Relaxed structures: Fd-3m Si(110) on Fm-3m CaF2(110)

1 cell of Si(110) on 1 of CaF2(110), with [1-10] along [1-10]; the film is strained by −0.1% and −0.1% in the plane and +0.1% along its normal. The learned potential PET-MAD placed the film on the substrate, for up to three pairs of terminations. DFT then relaxed up to 6 Å on each side of the interface, with the rest of the substrate held and the rest of the film rigid, and the same atoms of each slab alone.

The interface (Ca10F20H2Si24), relaxed in r2SCAN+rVV10:
56
Lattice="3.8374 0 0 0 5.4269 0 0 0 56" pbc="T T F"
F 0.003 1.426 6.881
F 0.003 4 6.889
Ca 1.921 2.713 7.069
Ca 0.001 0 8.74
F 1.921 1.349 8.844
F 1.921 4.078 8.845
F 0.001 1.355 10.727
F 0.001 4.071 10.728
Ca 1.919 2.713 10.763
Ca 0 0 12.657
F 1.919 1.357 12.657
F 1.919 4.07 12.657
F 0 1.357 14.576
Ca 1.919 2.713 14.576
F 0 4.07 14.576
Ca 0 0 16.494
F 1.919 1.357 16.494
F 1.919 4.07 16.494
F 0 1.357 18.413
Ca 1.919 2.713 18.413
F 0 4.07 18.413
Ca 0 0.003 20.344
F 1.919 1.331 20.273
F 1.919 4.058 20.378
F 0 1.459 22.076
Ca 1.919 2.66 22.2
F 0 4.104 22.493
F 1.918 1.057 23.726
Ca 0 0.157 24.292
F 1.918 4.382 25.23
Si 3.837 2.163 26.512
Si 1.918 3.475 26.774
Si 3.837 0.953 28.532
Si 1.918 5.024 28.533
Si 3.836 2.299 30.457
Si 1.917 3.654 30.46
Si 0 0.949 32.38
Si 1.917 5.019 32.38
Si 3.836 2.305 34.302
Si 1.919 3.663 34.303
Si 0 0.949 36.225
Si 1.917 5.019 36.225
Si 3.836 2.305 38.148
Si 1.919 3.663 38.148
Si 0 0.949 40.071
Si 1.917 5.019 40.07
Si 3.836 2.305 41.993
Si 1.919 3.663 41.993
Si 0.002 0.95 43.909
Si 1.92 5.023 43.907
Si 0.006 2.313 45.822
Si 1.926 3.667 45.823
Si 0.007 0.947 47.724
Si 1.926 5.038 47.723
H 0.006 1.816 48.939
H 1.931 4.168 48.938

The strained slab of Fd-3m Si(110) alone (H2Si24), relaxed in r2SCAN+rVV10:
26
Lattice="3.8374 0 0 0 5.4269 0 0 0 35.84" pbc="T T F"
Si 1.91 3.793 6.649
Si 3.829 2.661 7.346
Si 1.911 4.951 8.73
Si 3.83 0.867 8.79
Si 3.83 2.27 10.712
Si 1.911 3.634 10.687
Si 3.83 0.901 12.631
Si 1.91 4.97 12.63
Si 3.829 2.256 14.553
Si 1.912 3.614 14.553
Si 3.83 0.901 16.476
Si 1.91 4.97 16.475
Si 3.829 2.256 18.398
Si 1.912 3.614 18.399
Si 3.83 0.901 20.321
Si 1.91 4.97 20.321
Si 3.829 2.256 22.243
Si 1.912 3.614 22.244
Si 3.832 0.901 24.16
Si 1.913 4.974 24.157
Si 3.836 2.264 26.072
Si 1.919 3.619 26.073
Si 0 0.898 27.974
Si 1.919 4.99 27.974
H 3.837 1.768 29.189
H 1.923 4.119 29.189
